Relaxed structures: amorphous Zn44Sn37In19 oxide

A learned potential made each cell by melting and quenching, and DFT then relaxed it at 0 K.

A cell of the glass, with its volume free (In8O60Sn15Zn18), relaxed in r2SCAN+rVV10:
101
Lattice="10.7528 0 0 0 10.7528 0 0 0 10.7528" pbc="T T T"
O 8.738 0.34 0.065
Zn 8.748 4.986 0.346
Sn 0.212 7.076 0.417
O 6.649 8.667 0.399
Sn 1.112 1.932 0.459
O 3.973 6.186 0.473
O 6.957 5.834 0.586
O 9.793 8.678 0.633
O 8.091 3.234 0.873
O 4.623 3.402 0.909
O 1.95 3.825 1.073
Zn 6.355 4.176 1.383
O 5.583 0.718 1.634
O 2.807 1.312 1.59
O 3.296 9.07 1.603
O 9.679 6.072 1.724
O 10.605 1.532 1.93
Sn 9.303 10.346 1.903
O 1.471 6.568 2.007
In 7.437 7.4 1.973
Sn 3.514 7.057 2.298
Zn 9.184 2.802 2.489
Sn 3.261 3.208 2.538
O 5.399 7.574 2.686
Sn 3.942 10.677 2.667
O 8.208 9.006 2.999
O 8.344 1.061 3.079
O 0.062 9.919 3.083
O 6.638 3.418 3.166
O 3.96 5.029 3.266
Sn 0.117 5.673 3.325
Sn 6.392 1.388 3.467
Zn 1.006 0.738 3.65
O 4.424 1.972 3.681
O 7.445 6.023 3.675
O 10.05 3.894 3.84
O 1.889 2.579 3.873
O 5.502 10.359 3.982
O 2.99 7.646 4.182
O 2.711 10.582 4.269
Zn 9.805 8.896 4.393
Sn 6.055 4.822 4.491
In 5.802 8.411 4.537
O 10.09 6.949 4.58
O 1.386 5.115 4.847
Zn 8.862 0.946 5.08
O 10.709 1.355 5.42
O 7.11 1.755 5.387
Sn 0.715 3.237 5.376
In 3.24 5.818 5.373
O 5.196 6.448 5.389
Zn 8.38 6.362 5.405
Zn 3.802 2.204 5.479
O 0.669 9.02 5.734
Sn 2.635 9.114 5.681
O 4.676 3.988 5.832
O 8.854 9.938 5.788
O 7.185 7.888 5.945
O 7.315 4.708 6.171
O 4.534 8.892 6.343
Zn 0.384 7.156 6.388
O 2.269 2.777 6.663
O 2.292 7.138 6.777
Zn 0.17 10.588 6.839
Zn 8.577 3.48 6.948
O 10.421 4.07 6.916
O 4.656 1.157 6.966
O 9.407 6.952 7.151
Zn 5.655 7.254 7.169
In 6.716 1.075 7.327
O 2.174 10.606 7.342
Sn 8.305 8.763 7.375
In 5.747 4.278 7.734
O 8.648 1.759 7.845
Zn 4.708 9.862 8.049
Sn 3.027 1.567 8.139
O 6.751 9.928 8.132
O 9.842 9.697 8.196
O 4.846 5.98 8.477
Zn 8.509 5.953 8.567
O 7.207 7.37 8.581
Zn 2.78 7.095 8.656
O 7.721 4.121 8.834
In 0.5 4.155 8.792
O 4.422 3.212 8.95
O 2.083 5.366 9.201
O 4.099 8.438 9.263
O 2.021 2.666 9.509
O 3.943 0.407 9.571
O 6.578 1.407 9.597
O 10.07 5.74 9.844
Sn 8.393 2.229 9.852
O 1.421 8.01 9.934
Zn 10.297 9.883 9.943
O 10.296 2.837 10.102
In 5.659 7.169 10.136
Zn 6.986 10.229 10.214
Sn 3.395 4.396 10.305
O 1.103 0.131 10.37
In 2.736 9.603 10.409
Zn 5.002 1.634 10.732

A cell of the glass, with its volume free (In8O60Sn15Zn18), relaxed in r2SCAN+rVV10:
101
Lattice="10.7857 0 0 0 10.7857 0 0 0 10.7857" pbc="T T T"
Zn 0.967 2.778 0.005
In 3.488 0.16 0.148
Sn 9.435 0.725 0.108
Zn 6.772 2.249 0.147
O 8.818 5.768 0.138
O 3.202 6.38 0.203
O 7.34 0.321 0.526
O 0.584 4.6 0.635
O 2.484 1.934 0.738
O 2.673 9.02 0.818
O 5.823 6.184 0.972
Sn 7.676 7.23 1.125
In 0.384 8.626 1.092
O 9.881 2.291 1.321
Zn 9.377 4.34 1.321
In 4.378 7.861 1.386
O 10.779 10.599 1.402
Zn 1.969 5.613 1.53
O 4.802 0.957 1.638
O 4.395 4.124 1.615
O 7.456 3.214 1.696
O 9.192 8.336 1.832
O 6.254 8.594 2.019
Zn 6.171 10.551 2.34
Sn 3.568 2.397 2.36
Zn 6.292 4.581 2.367
O 1.044 7.135 2.36
O 7.639 6.056 2.716
Sn 8.732 2.248 3.018
O 7.85 0.326 3.242
Zn 0.822 0.366 3.162
O 2.243 4.67 3.221
O 9.633 4.177 3.323
Zn 8.834 9.431 3.393
O 4.293 7.097 3.503
O 2.552 9.421 3.577
O 2.35 1.416 3.692
Zn 6.313 7.098 3.881
Zn 8.986 6.228 3.973
O 10.178 1.399 4.124
O 4.321 3.025 4.143
Zn 0.545 4.698 4.053
Sn 1.152 8.047 4.122
Sn 3.918 5.048 4.222
O 10.644 9.569 4.257
O 5.311 10.361 4.321
O 7.243 2.586 4.364
O 5.903 5.115 4.375
O 7.872 8.104 4.551
O 10.697 6.574 4.815
Sn 4.015 8.873 4.851
In 6.912 0.694 5.236
In 3.66 1.365 5.374
O 2.493 7.654 5.543
Zn 10.39 2.512 5.581
O 8.197 5.577 5.681
Sn 7.103 3.957 5.761
O 0.528 4.14 5.977
O 5.506 7.718 5.981
Zn 10.204 10.427 6.009
O 3.325 5.226 6.115
O 8.267 10.282 6.215
O 3.539 10.216 6.379
O 5.532 1.674 6.455
Sn 7.408 8.48 6.459
O 8.623 2.825 6.619
In 9.961 5.845 6.716
O 10.748 1.293 7.07
O 2.987 2.483 7.1
O 5.791 4.274 7.171
Zn 1.712 7.929 7.275
Sn 2.006 4.27 7.398
In 4.691 6.217 7.399
O 0.377 9.305 7.367
O 8.721 7.486 7.604
O 1.014 6.131 7.831
O 6.294 9.494 7.91
Sn 4.812 2.707 8.107
O 3.501 7.881 8.199
Sn 4.269 9.847 8.23
Zn 1.036 0.24 8.305
Sn 9.699 2.665 8.342
O 9.185 4.847 8.444
Zn 9.893 8.658 8.721
O 0.697 3.655 8.828
O 3.556 4.52 8.751
O 4.719 0.908 9.059
Zn 7.719 6.032 9.12
O 5.806 6.163 9.108
O 2.486 10.182 9.181
O 8.951 10.156 9.442
O 0.145 1.339 9.696
O 8.386 2.152 9.709
In 10.723 5.643 9.748
Sn 6.966 9.757 9.836
O 5.58 3.315 9.911
Zn 2.466 8.001 9.892
O 0.419 7.734 9.98
O 7.651 7.934 10.071
O 5.001 9.388 10.266
Sn 4.71 5.059 10.47

A cell of the glass, with its volume free (In8O60Sn15Zn18), relaxed in r2SCAN+rVV10:
101
Lattice="10.7862 0 0 0 10.7862 0 0 0 10.7862" pbc="T T T"
O 10.6 7.954 0.118
Zn 7.298 9.734 0.052
Zn 8.434 4.091 0.202
O 10.142 2.77 0.302
O 6.653 5.206 0.541
Sn 4.905 6.242 0.498
O 3.534 7.9 0.549
O 0.967 10.74 0.637
Zn 4.98 0.881 0.686
Sn 10.078 0.905 1.037
O 1.133 4.728 1.019
O 2.942 1.839 1.068
O 5.542 2.645 1.151
Sn 2.945 3.791 1.281
O 9.269 6.317 1.619
O 5.727 10.18 1.671
O 8.177 9.069 1.796
O 5.858 7.248 2.005
Sn 9.963 8.137 2.041
O 8.492 3.917 2.139
O 3.941 5.33 2.059
Zn 2.232 0.568 2.407
O 8.567 0.948 2.423
In 10.586 3.78 2.371
Sn 7.457 5.952 2.357
In 4.34 8.609 2.493
O 0.338 1.701 2.787
In 6.815 2.845 2.75
O 0.745 7.353 3.021
O 10.584 9.834 3.001
O 2.668 9.573 3.054
Sn 7.147 10.275 3.106
O 2.125 3.825 3.215
O 6.49 4.73 3.609
O 3.378 1.134 3.942
Zn 4.698 5.278 3.879
In 1.71 5.758 3.868
O 7.978 7.073 3.98
Sn 10.042 0.627 4.13
O 6.537 1.289 4.06
O 10.529 4.823 4.218
O 3.57 6.846 4.245
O 5.672 9.256 4.214
In 1.205 8.894 4.416
Zn 2.974 2.806 4.609
O 8.39 10.339 4.84
Zn 9.455 6.373 4.991
O 9.26 2.21 5.065
Zn 6.582 7.757 5.112
O 4.602 3.766 5.195
In 4.323 10.684 5.216
O 10.276 8.08 5.484
O 0.289 10.591 5.731
Sn 7.55 1.383 5.899
O 1.529 6.338 5.916
O 2.835 9.149 5.86
In 10.552 3.649 6.013
O 1.688 2.963 6.087
Sn 3.291 7.188 6.296
O 5.274 6.786 6.377
O 5.911 0.45 6.473
O 7.268 3.296 6.609
Sn 9.246 9.335 6.647
O 9.571 5.454 6.748
O 7.533 8.244 6.764
Sn 5.497 4.322 6.877
Zn 1.765 10.483 7.044
O 3.33 0.884 7.096
O 8.584 0.36 7.375
O 3.564 4.807 7.391
Zn 0.375 6.681 7.536
Sn 2.954 2.821 7.618
O 9.927 3.011 7.949
O 6.731 5.477 8.02
Sn 8.448 4.384 8.097
O 4.863 9.113 8.072
O 2.517 7.436 8.182
Sn 6.225 7.558 8.154
O 10.096 8.346 8.236
O 4.948 2.765 8.288
In 5.152 0.462 8.389
O 1.751 9.943 8.892
O 0.988 5.371 8.991
Zn 2.914 5.617 9.042
Zn 8.258 1.233 9.142
O 1.917 2.488 9.23
O 4.764 6.845 9.368
O 7.602 3.101 9.486
Zn 0.306 3.525 9.474
Sn 3.405 8.763 9.482
O 9.189 5.426 9.71
Zn 9.015 7.377 9.68
O 7.287 8.118 9.752
Zn 0.071 9.559 9.774
O 6.559 0.519 9.906
Zn 5.733 3.425 10.147
O 3.927 10.679 10.111
Zn 2.188 0.843 10.19
O 9.235 10.702 10.285
O 3.915 4.539 10.392
Zn 0.298 6.057 10.697
